Relaxed structures: amorphous Si52Y38Ca10 oxide

A learned potential made each cell by melting and quenching, and DFT then relaxed it at 0 K.

A cell of the glass, with its volume free (Ca4O63Si19Y14), relaxed in r2SCAN+rVV10:
100
Lattice="11.0528 0 0 0 11.0528 0 0 0 11.0528" pbc="T T T"
O 2.183 5.019 0.064
O 4.796 10.962 0.429
Si 7.521 2.848 0.543
O 9.174 8.417 0.46
O 3.004 9.011 0.598
O 4.071 3.184 0.753
O 8.25 1.549 1.134
O 0.258 10.417 1.123
O 4.335 6.768 1.212
Y 8.529 5.513 1.336
Y 0.53 8.245 1.259
O 6.919 3.814 1.724
O 10.661 6.225 1.708
Si 3.671 8.11 1.811
Ca 3.638 1.288 1.909
Y 10.388 1.531 1.895
O 1.484 2.159 1.938
O 7.664 10.102 1.923
Y 3.584 4.831 2.043
Si 8.5 8.763 1.972
O 10.056 3.792 2.206
O 7.843 7.404 2.503
O 4.875 8.882 2.552
Si 10.959 5.015 2.737
O 2.341 7.76 2.709
O 9.916 8.887 2.844
O 5.499 0.538 2.936
O 1.454 4.553 2.999
Si 1.737 2.901 3.365
Si 6.699 4.124 3.361
O 5.267 4.853 3.476
Si 4.816 10.24 3.464
O 9.543 0.377 3.641
O 3.329 2.993 3.556
O 7.942 5.127 3.55
O 3.257 10.424 3.808
Y 7.386 0.682 4.176
O 6.712 2.775 4.233
O 10.504 5.687 4.165
Si 9.95 9.94 4.173
O 0.773 2.323 4.472
O 0.408 9.849 4.649
O 5.809 9.942 4.737
Y 8.359 6.891 4.793
Y 2.141 8.761 4.782
O 8.738 9.344 5.081
Ca 4.707 3.46 5.436
O 1.599 6.471 5.603
Si 0.11 5.827 5.657
O 6.387 7.723 5.899
O 3.938 8.573 6.121
Si 5.478 9.107 6.114
O 7.837 1.002 6.306
O 10.096 6.88 6.296
O 3.391 2.005 6.443
O 10.976 4.376 6.388
O 7.377 5.437 6.352
O 4.609 5.65 6.369
Y 1.247 1.698 6.518
Si 6.056 6.284 6.696
O 10.748 10.867 7.207
Y 3.009 6.867 7.341
O 5.908 10.082 7.28
Ca 8.517 10.11 7.347
O 1.242 8.561 7.465
O 2.202 0.004 7.598
Si 7.758 1.806 7.717
O 9.012 2.941 7.761
Y 4.313 0.691 7.897
O 6.469 2.789 7.862
Si 10.409 3.838 7.864
Si 0.927 10.112 7.922
O 0.578 2.895 8.323
O 6.11 6.607 8.272
Y 10.731 7.161 8.436
O 1.474 5.711 8.507
Y 7.531 4.663 8.728
O 9.812 5.133 8.653
O 7.808 0.687 8.926
O 8.946 8.345 8.872
O 3.956 9.895 9.229
O 3.961 2.367 9.372
O 3.38 6.9 9.542
O 0.571 10.038 9.553
Si 1.99 6.158 10.01
O 5.528 4.627 10.084
Si 8.163 8.047 10.232
Ca 1.793 2.863 10.322
Y 5.395 6.927 10.278
Si 4.909 3.157 10.402
O 0.84 7.255 10.42
O 6.775 8.851 10.416
O 7.754 6.48 10.471
O 8.364 3.877 10.719
Si 3.575 10.273 10.7
Si 0.717 0.046 10.781
O 11.046 1.468 10.763
O 6.246 2.213 10.779
O 2.358 0.358 10.862
Y 6.922 11.022 11.041

A cell of the glass, with its volume free (Ca3O62Si19Y14), relaxed in r2SCAN+rVV10:
98
Lattice="10.9662 0 0 0 10.9662 0 0 0 10.9662" pbc="T T T"
O 3.315 0.774 0.244
O 5.945 8.166 0.195
O 3.304 7.445 0.278
Si 1.868 8.121 0.773
O 8.252 7.154 0.937
O 0.696 1.139 0.996
O 4.891 2.643 0.958
O 7.982 2.212 1.065
Y 9.455 0.592 1.194
Si 5.054 4.272 1.279
Si 4.306 1.218 1.513
O 3.657 5.006 1.493
O 0.872 7.052 1.466
Si 6.945 7.956 1.46
O 5.622 0.278 1.565
O 0.185 4.076 1.578
O 7.395 9.454 1.861
O 2.299 9.18 1.954
O 10.539 10.076 2.39
O 5.91 4.299 2.637
O 8.649 4.62 2.595
O 6.292 7.151 2.7
Si 6.604 10.613 2.698
Ca 1.783 5.456 2.798
Ca 1.562 0.308 2.921
O 3.584 1.208 2.901
Si 10.135 4.085 2.912
O 7.907 0.519 3.136
Y 7.489 2.749 3.11
O 9.947 2.573 3.488
O 3.15 7.149 3.464
Si 2.369 8.537 3.524
Y 8.132 6.465 3.698
Si 10.439 9.322 3.813
Y 4.686 5.64 3.907
O 9.118 8.391 3.945
O 10.692 5.204 3.97
O 0.799 8.375 4.031
O 5.908 10.146 4.077
O 3.056 3.985 4.198
O 2.923 9.769 4.344
O 5.891 2.028 4.557
O 1.82 1.483 4.818
O 10.209 10.514 4.932
O 6.715 5.362 5.01
Y 4.108 0.337 5.15
Si 2.339 2.987 5.248
Y 7.868 9.758 5.233
Y 10.539 1.72 5.582
O 7.14 7.757 5.596
O 2.282 5.987 5.842
O 0.959 3.508 5.916
O 8.181 1.855 5.984
Si 6.554 2.027 6.012
Y 0.175 5.613 6.208
O 4.802 6.576 6.191
Si 6.494 6.43 6.259
O 3.506 2.526 6.386
O 6.07 0.646 6.812
O 5.955 3.298 6.876
O 10.308 7.556 6.864
Si 3.388 6.176 6.966
O 3.409 10.488 7.173
O 8.543 9.682 7.325
Si 4.447 3.289 7.499
O 10.413 1.172 7.697
O 10.079 4.444 7.665
O 3.788 4.755 7.75
O 7.069 6.022 7.666
Si 9.664 8.612 7.877
O 2.702 7.058 8.123
Y 8.151 0.772 8.173
O 0.011 9.669 8.234
Y 2.2 9.104 8.336
Y 4.671 0.325 8.745
O 8.183 2.919 8.844
Si 10.865 0.22 8.905
O 4.501 2.54 8.919
Si 9.422 3.965 9.029
O 9.095 7.946 9.246
O 4.97 6.824 9.345
O 1.42 0.563 9.462
O 6.6 0.648 9.62
Y 7.146 6.455 9.721
O 4.042 9.373 9.656
O 9.65 0.197 9.964
O 8.954 5.201 10.001
Ca 3.267 5.34 10.023
O 10.446 3.119 10.059
O 0.931 5.347 10.329
Si 4.543 8.005 10.327
Y 6.694 2.654 10.398
O 1.106 8.601 10.402
O 1.973 3.002 10.728
Y 10.286 6.926 10.806
Si 1.821 1.366 10.856
Si 0.592 3.901 10.925
O 5.863 4.739 10.905

A cell of the glass, with its volume free (Ca4O63Si19Y14), relaxed in r2SCAN+rVV10:
100
Lattice="10.8984 0 0 0 10.8984 0 0 0 10.8984" pbc="T T T"
O 10.183 8.179 0.141
O 0.597 10.547 0.069
Si 6.439 0.066 0.346
Si 7.14 2.896 0.37
Ca 6.639 5.944 0.474
Y 3.722 7.899 0.519
O 8.656 2.407 0.654
Y 2.485 1.167 0.848
Si 0.373 9.152 0.906
O 3.311 3.056 1.05
O 4.341 5.847 1.097
O 8.978 5.297 1.177
O 7.74 10.82 1.219
O 1.71 8.385 1.268
O 5.11 10.622 1.292
O 6.485 3.62 1.678
O 0.564 1.845 1.825
Y 9.465 0.681 2.168
O 10.575 9.527 2.305
Ca 9.703 7.165 2.399
Y 4.418 4.076 2.537
O 4.043 8.544 2.637
Si 5.091 9.76 2.691
O 2.515 0.02 2.821
O 7.362 6.669 2.751
O 6.558 9.176 2.91
O 0.854 4.29 2.964
Si 0.281 2.77 3.129
Y 8.162 4.388 3.089
O 9.558 2.695 3.286
O 0.964 6.884 3.617
O 3.726 2.268 3.74
Si 7.13 7.916 3.723
Y 1.871 8.834 3.742
Si 3.376 0.734 3.994
O 4.818 10.765 3.97
Si 0.446 5.437 4.108
O 9.721 5.537 4.06
O 6.091 4.445 4.254
O 3.395 4.931 4.308
O 8.58 8.488 4.259
O 9.588 0.058 4.399
O 0.948 2.124 4.468
Y 4.372 6.593 5.066
O 6.282 7.632 5.065
Si 8.638 9.905 5.15
O 3.485 8.478 5.234
O 2.812 0.486 5.488
Y 2.653 3.255 5.452
O 0.972 4.845 5.524
O 7.183 10.391 5.694
Si 6.14 3.916 5.769
O 0.744 9.242 5.787
O 7.659 3.338 5.93
Y 0.387 0.64 5.991
Y 4.821 9.889 6.194
O 4.921 3.046 6.402
O 9.924 6.963 6.538
O 9.312 9.396 6.598
O 6.073 5.34 6.684
O 9.381 1.398 6.835
Ca 7.727 7.275 6.834
Si 10.842 8.282 6.847
O 1.293 2.64 7.235
Si 8.425 2.636 7.224
O 1.405 7.139 7.249
Y 10.889 5.208 7.425
O 4.006 6.581 7.367
O 6.2 8.94 7.78
O 4.163 0.397 7.933
Y 7.934 10.685 7.94
O 7.19 1.91 8.041
O 9.254 3.79 7.997
O 3.197 9 7.976
Si 5.273 5.745 8.085
Si 2.741 7.433 8.098
O 1.386 10.891 8.396
O 10.74 8.575 8.507
Y 5.075 2.337 8.62
Si 3.004 10.46 8.724
Si 1.455 2.785 8.834
O 6.341 6.691 8.822
O 4.691 4.526 8.912
O 8.204 8.32 9.228
O 1.008 4.301 9.283
O 9.794 6.192 9.302
O 9.569 10.888 9.255
O 2.922 2.415 9.386
Si 6.513 8.473 9.351
Si 0.17 0.296 9.516
Si 9.737 7.78 9.514
O 2.779 6.938 9.619
O 0.394 1.908 9.762
O 6.54 10.212 9.8
O 7.246 4.022 10.115
Y 9.559 4.153 10.348
O 3.196 10.354 10.301
Ca 3.019 4.71 10.484
O 6.137 1.652 10.765
O 5.817 8.06 10.757

A cell of the glass, with its volume free (Ca4O63Si19Y14), relaxed in r2SCAN+rVV10:
100
Lattice="11.014 0 0 0 11.014 0 0 0 11.014" pbc="T T T"
O 9.101 4.821 0.147
O 6.443 5.109 0.126
O 9.059 8.143 0.119
Si 2.684 3.373 0.314
O 0.442 6.225 0.393
O 0.692 10.952 0.374
Si 0.324 1.512 0.513
O 6.603 9.236 0.459
O 8.575 10.831 0.74
O 3.362 10.865 0.76
Si 8.228 9.276 0.943
Si 7.683 4.583 0.954
Y 2.535 7.105 1.004
Ca 5.512 1.883 1.325
O 7.586 3.044 1.421
Ca 5.948 7.119 1.557
Y 9.77 6.834 1.83
O 2.795 3.553 1.909
O 0.198 1.876 2.082
Y 8.993 1.416 2.241
O 3.997 5.914 2.169
O 3.727 8.662 2.211
O 7.913 5.539 2.266
Si 3.46 10.259 2.328
O 8.247 8.616 2.413
O 5.235 3.636 2.824
O 4.761 0.096 2.936
Si 3.843 4.451 2.864
O 1.4 7.07 2.888
O 2.06 10.584 2.992
O 6.955 1.36 3.22
O 5.766 7.541 3.696
O 9.797 0.063 3.767
Y 7.188 3.749 3.836
O 9.354 3.183 3.88
Y 0.766 0.903 3.973
O 10.142 7.609 3.985
Si 5.906 0.473 4.077
O 0.005 5.231 4.083
Y 3.384 7.471 4.195
O 3.277 4.642 4.343
Si 0.521 6.804 4.271
Y 8.754 9.315 4.516
Si 10.429 3.925 4.849
O 6.611 10.297 4.884
O 7.129 5.6 5.059
Si 6.359 7.025 5.067
O 5.282 1.498 5.202
O 3.389 9.373 5.221
O 2.586 1.031 5.328
O 0.63 2.89 5.325
O 1.495 7.161 5.477
O 4.871 6.782 5.826
O 7.077 3.141 6.041
Y 3.038 3.201 6.018
O 7.266 8.028 5.959
Si 2.864 10.634 6.057
O 9.805 4.301 6.313
O 9.537 9.764 6.482
Si 6.053 2.02 6.584
O 1.269 10.279 6.691
Y 7.772 4.953 7.091
Y 6.183 9.768 7.064
O 3.219 5.07 7.205
Si 4.416 6.085 7.222
O 3.996 10.763 7.241
O 6.812 0.877 7.433
O 4.815 2.633 7.435
Si 10.719 10.336 7.395
Y 0.037 2.837 7.636
O 10.265 0.82 7.935
O 2.085 2.477 7.89
O 5.732 5.4 7.871
O 4.016 7.491 8.111
Y 1.9 8.586 8.397
O 6.542 7.836 8.636
O 10.872 9.279 8.612
O 8.935 5.918 8.731
O 8.68 3.353 8.811
Y 3.671 1.352 8.872
O 1.356 6.615 8.927
Ca 8.867 8.156 8.855
O 7.573 10.106 9.14
Si 5.108 7.912 9.317
O 2.295 10.778 9.313
Y 8.435 1.128 9.42
O 11.002 4.393 9.435
O 4.959 9.58 9.492
Si 9.357 4.63 9.576
Ca 4.791 4.842 9.805
Si 0.986 5.572 10.033
Si 6.312 10.226 10.189
O 6.128 0.799 10.402
O 2.413 4.842 10.594
O 4.586 7.1 10.6
O 4.074 2.846 10.683
O 2.031 8.738 10.714
O 9.942 1.877 10.834
O 1.55 2.351 10.849
Si 2.085 10.34 10.839

A cell of the glass, with its volume free (Ca3O62Si19Y14), relaxed in r2SCAN+rVV10:
98
Lattice="10.9753 0 0 0 10.9753 0 0 0 10.9753" pbc="T T T"
Si 0.083 1.558 0.098
Y 6.854 0.852 0.305
O 10.708 3.128 0.269
O 2.046 4.5 0.365
O 9.7 7.721 0.458
O 4.266 9.107 0.58
Y 6.348 8.206 0.816
Si 10.034 6.214 0.946
O 8.771 5.145 1.14
O 4.639 6.318 1.105
Y 0.302 9.43 1.068
Si 3.849 10.55 1.175
O 10.566 0.596 1.309
O 8.293 2.375 1.292
O 6.387 4.07 1.547
O 7.391 10.074 1.469
Si 7.982 3.881 1.806
O 2.368 10.494 1.827
Si 5.433 5.306 2.062
Y 2.522 5.537 2.081
O 0.136 6.226 2.135
O 4.949 0.293 2.154
O 4.298 4.546 2.927
O 6.585 6.161 2.9
O 5.595 8.473 2.901
Y 9.296 1.298 3.025
Ca 4.738 2.375 3.102
O 0.41 9.292 3.213
O 8.374 3.84 3.393
O 1.267 4.122 3.502
O 6.988 1.448 3.645
Y 6.717 10.156 3.67
O 0.234 1.604 3.905
Si 6.117 7.349 3.934
O 8.991 10.223 3.861
O 2.267 6.813 3.953
Y 2.008 10.719 4.104
O 2.775 1.98 4.163
Si 1.318 2.739 4.34
Y 0.254 5.94 4.348
Si 10.198 9.236 4.303
O 3.385 9.148 4.614
O 9.891 7.708 4.699
O 4.81 6.827 4.777
O 7.192 8.09 4.848
Si 3.322 7.596 4.895
Si 8.138 4.177 4.995
Si 6.664 1.719 5.267
O 5.28 2.567 5.315
O 9.565 4.825 5.412
O 7.067 5.259 5.497
O 0.009 9.965 5.568
O 7.948 2.697 5.678
O 6.601 0.213 5.836
O 1.178 2.986 5.949
O 2.638 0.287 6.222
Y 8.615 6.931 6.406
Y 3.372 2.418 6.544
O 0.812 5.789 6.489
O 3.072 7.198 6.468
Y 5.252 5.688 6.841
O 3.246 4.695 7.021
Si 2.237 5.972 7.224
Si 10.559 9.966 7.151
Y 10.57 3.917 7.314
O 9.654 0.306 7.401
O 6.834 7.251 7.555
O 9.812 8.587 7.557
Si 2.464 10.674 7.706
O 1.009 9.952 7.941
Ca 5.961 10.54 7.939
O 5.111 1.67 7.969
O 9.431 5.742 8.119
O 5.922 4.187 8.221
O 3.639 9.738 8.253
O 9.049 2.704 8.447
O 2.473 1.124 8.548
Si 9.129 1.121 8.74
O 1.921 6.606 8.681
O 4.76 6.725 8.81
Si 5.361 2.891 9.018
O 0.934 3.816 8.956
Y 10.843 7.302 9.135
Si 6.253 7.351 9.063
O 7.79 0.408 9.317
Ca 7.887 4.526 9.485
O 6.057 8.878 9.603
O 3.839 2.991 9.728
Y 3.338 8.131 9.713
O 10.385 0.856 9.781
Si 3.018 1.622 10.009
O 6.42 2.681 10.204
O 7.069 6.597 10.236
Si 0.751 4.208 10.483
O 1.303 8.469 10.485
O 10.753 5.566 10.577
O 4.034 0.583 10.784
O 1.707 1.584 10.952

A cell of the glass, with its volume free (Ca4O63Si19Y14), relaxed in r2SCAN+rVV10:
100
Lattice="10.9591 0 0 0 10.9591 0 0 0 10.9591" pbc="T T T"
Si 5.277 1.143 0.043
O 5.907 6.542 0.05
Y 0.182 0.023 0.209
Si 5.442 8.099 0.178
O 3.799 8.347 0.421
O 8.094 2.728 1.097
Ca 1.376 3.333 1.086
Y 8.269 7.09 1.133
O 2.773 5.42 1.24
O 6.424 8.735 1.277
O 1.443 9.548 1.338
O 10.659 1.83 1.442
O 8.961 0.077 1.456
O 5.311 1.317 1.661
O 5.643 4.022 1.699
Si 2.93 9.058 1.693
Si 9.09 1.726 1.808
O 9.485 5.218 1.787
O 9.352 8.551 2.308
Si 4.905 2.727 2.367
O 3.907 10.059 2.411
O 3.346 2.978 2.461
Si 2.322 6.151 2.585
Y 7.684 4.085 2.714
O 2.714 7.749 2.699
O 0.659 6.335 2.789
Si 9.063 10.071 2.801
O 7.217 6.352 2.88
Si 10.526 5.107 3.058
O 0.527 3.797 3.196
Y 5.714 9.514 3.292
O 8.796 2.028 3.444
Ca 0.529 8.607 3.63
O 7.691 10.324 3.604
O 5.724 2.587 3.834
O 10.28 10.535 3.755
O 2.882 5.627 4.017
O 2.044 1.178 4.121
O 5.25 7.484 4.177
O 9.514 5.158 4.323
Si 6.561 6.525 4.358
Y 2.5 3.446 4.534
Y 10.871 1.772 4.631
O 6.328 4.897 4.714
O 2.405 9.386 4.808
Si 2.222 0.008 5.236
Si 5.674 3.489 5.237
Y 7.614 0.86 5.292
Y 3.41 7.456 5.315
O 5.859 10.357 5.385
O 7.481 7.215 5.472
O 0.422 7.198 5.773
O 4.228 3.542 5.913
O 1.017 3.152 5.971
O 0.839 0.128 6.071
O 3.578 0.397 6.095
O 9.327 2.009 6.191
O 6.535 2.585 6.249
Y 9.279 6.311 6.154
Si 4.796 10.407 6.609
O 2.367 6.002 6.946
O 4.883 6.095 6.886
O 4.211 8.931 7.036
Si 0.963 6.831 7.249
O 8.373 0.165 7.513
O 7.961 5.301 7.56
O 9.578 8.057 7.744
Si 9.173 1.595 7.756
Ca 0.074 10.08 7.802
O 5.527 0.165 7.874
Si 3.678 5.605 7.858
Y 4.918 2.444 8.007
O 10.909 5.705 7.966
Ca 1.258 3.016 8.158
O 1.409 8.066 8.157
O 2.981 1.544 8.422
O 8.151 2.666 8.493
O 3.542 4.159 8.53
Y 6.32 6.677 8.513
O 10.514 1.374 8.611
Si 7.902 4.229 8.79
Y 3.279 8.757 9.098
Y 7.248 10.166 9.148
O 3.919 6.552 9.176
O 6.363 4.516 9.268
Si 9.521 8.107 9.349
O 1.791 10.371 9.458
Si 10.568 5.421 9.617
O 5.557 8.687 9.591
Si 2.693 0.755 9.774
O 9.066 4.792 9.793
O 7.971 7.838 9.798
O 9.832 9.621 9.849
O 0.748 4.452 10.101
O 10.374 6.964 10.209
O 4.843 2.548 10.314
O 4.052 0.121 10.479
O 6.676 0.566 10.521
O 1.774 1.57 10.79
Y 4.536 4.754 10.842
